Relaxed surfaces of LaAsCa4Te4 (I4/m)

Miller indices refer to the conventional cell with roughly a = 10.0 Å, c = 6.3 Å. A slab's termination, or an adsorbate's site, needn't be the most stable one. Unless it was free, the lattice is the bulk crystal's, which may come from another functional.

A (001) slab (4 As, 16 Ca, 4 La and 16 Te atoms), relaxed in r2SCAN+rVV10:
40
Lattice="10.0106 0 0 0 10.0106 0 0 0 25.0509" pbc="T T F"
Te 6.967 0.959 7.672
Te 0.959 3.044 7.672
Te 9.052 6.967 7.672
Te 3.044 9.052 7.672
Ca 4.053 2.207 7.894
Ca 7.804 4.053 7.894
Ca 2.207 5.958 7.894
Ca 5.958 7.804 7.894
La 0 0 8.029
As 5.005 5.005 7.986
As 0 0 10.925
Ca 7.142 0.978 10.884
Ca 0.978 2.869 10.884
Ca 9.033 7.142 10.884
Ca 2.869 9.033 10.884
Te 4.031 1.942 10.999
Te 8.069 4.031 10.999
La 5.005 5.005 10.96
Te 1.942 5.979 10.999
Te 5.979 8.069 10.999
La 0 0 14.091
Te 6.947 0.974 14.052
Te 0.974 3.063 14.052
As 5.005 5.005 14.126
Te 9.037 6.947 14.052
Te 3.063 9.037 14.052
Ca 4.028 2.137 14.167
Ca 7.874 4.028 14.167
Ca 2.137 5.983 14.167
Ca 5.983 7.874 14.167
La 5.005 5.005 17.022
As 0 0 17.065
Ca 7.212 0.952 17.157
Ca 0.952 2.798 17.157
Ca 9.058 7.212 17.157
Ca 2.798 9.058 17.157
Te 4.046 1.961 17.379
Te 8.049 4.046 17.379
Te 1.961 5.964 17.379
Te 5.964 8.049 17.379

A (310) slab (4 As, 16 Ca, 4 La and 16 Te atoms), relaxed in r2SCAN+rVV10:
40
Lattice="6.2739 0 0 3.137 15.8282 0 0 0 25.4935" pbc="T T F"
Te 3.137 3.134 7.85
Te 6.274 0.055 7.868
Te 6.274 12.611 7.868
Te 3.137 9.524 7.961
Ca 6.274 3.386 8.102
La 3.137 6.338 8.071
As 6.274 6.345 8.061
Ca 6.274 9.33 8.094
Ca 3.137 12.675 8.067
Ca 6.274 15.779 8.249
Ca 6.274 6.365 11.004
La 6.274 0.01 11.107
Ca 3.137 2.985 11.093
Ca 6.274 12.828 11.07
As 3.137 0.002 11.175
Te 6.274 3.205 11.238
Te 3.137 6.268 11.213
Te 6.274 9.566 11.179
Te 3.137 12.625 11.189
Ca 3.137 9.472 11.319
Ca 3.137 0.024 14.174
Te 3.137 3.229 14.28
Te 6.274 6.292 14.255
As 3.137 9.495 14.318
Te 6.274 12.7 14.305
Te 3.137 15.759 14.314
Ca 3.137 6.512 14.401
La 6.274 9.487 14.386
Ca 3.137 12.497 14.423
Ca 6.274 3.131 14.489
Ca 3.137 9.546 17.244
Ca 6.274 0.166 17.399
La 3.137 3.159 17.423
As 6.274 3.152 17.433
Ca 6.274 6.111 17.392
Ca 6.274 12.65 17.426
Te 6.274 15.801 17.533
Te 3.137 6.363 17.644
Te 6.274 9.442 17.626
Te 3.137 12.714 17.626

A (110) slab (2 As, 8 Ca, 2 La and 8 Te atoms), relaxed in r2SCAN+rVV10:
20
Lattice="6.2739 0 0 3.137 7.0786 0 0 0 28.3972" pbc="T T F"
Te 6.274 1.597 7.753
Ca 3.137 1.458 8.15
Te 3.137 4.272 9.191
Ca 6.274 4.28 9.457
La 6.274 0.029 10.555
As 6.274 7.054 10.619
Ca 3.137 2.695 12.012
Te 6.274 2.813 12.2
Ca 6.274 5.778 13.33
Te 3.137 5.623 13.467
Te 3.137 1.456 14.931
Ca 6.274 1.3 15.068
Te 6.274 4.266 16.197
Ca 3.137 4.384 16.385
As 6.274 0.025 17.778
La 6.274 7.049 17.842
Ca 6.274 2.799 18.94
Te 3.137 2.806 19.207
Ca 3.137 5.62 20.247
Te 6.274 5.481 20.644

A (100) slab (3 As, 12 Ca, 3 La and 12 Te atoms), relaxed in r2SCAN+rVV10 with the first 10 atoms held:
30
Lattice="6.2739 0 0 0 10.0106 0 0 0 29.6756" pbc="T T F"
Ca 3.137 2.827 12.825
Te 0 3.058 12.835
La 0 0 13.792
As 3.137 0 13.792
Te 0 6.953 14.75
Ca 3.137 7.184 14.759
Te 3.137 4.048 15.739
Ca 0 4.038 15.971
Ca 3.137 0.967 16.619
Te 0 0.957 16.85
Te 3.137 7.979 7.715
Ca 0 7.629 7.978
As 0 4.965 8.887
La 3.137 5.027 8.863
Te 3.137 1.964 9.703
Ca 0 2.244 9.842
Te 0 9.106 10.695
Ca 3.137 9.063 10.856
Ca 0 5.985 11.656
Te 3.137 5.985 11.849
Te 3.137 8.013 17.778
Ca 0 7.862 17.874
As 0 4.983 18.845
La 3.137 4.956 18.903
Ca 0 2.097 19.677
Te 3.137 1.932 19.791
Ca 3.137 8.988 20.727
Te 0 9.182 20.857
Ca 0 6.214 21.466
Te 3.137 6.1 21.918
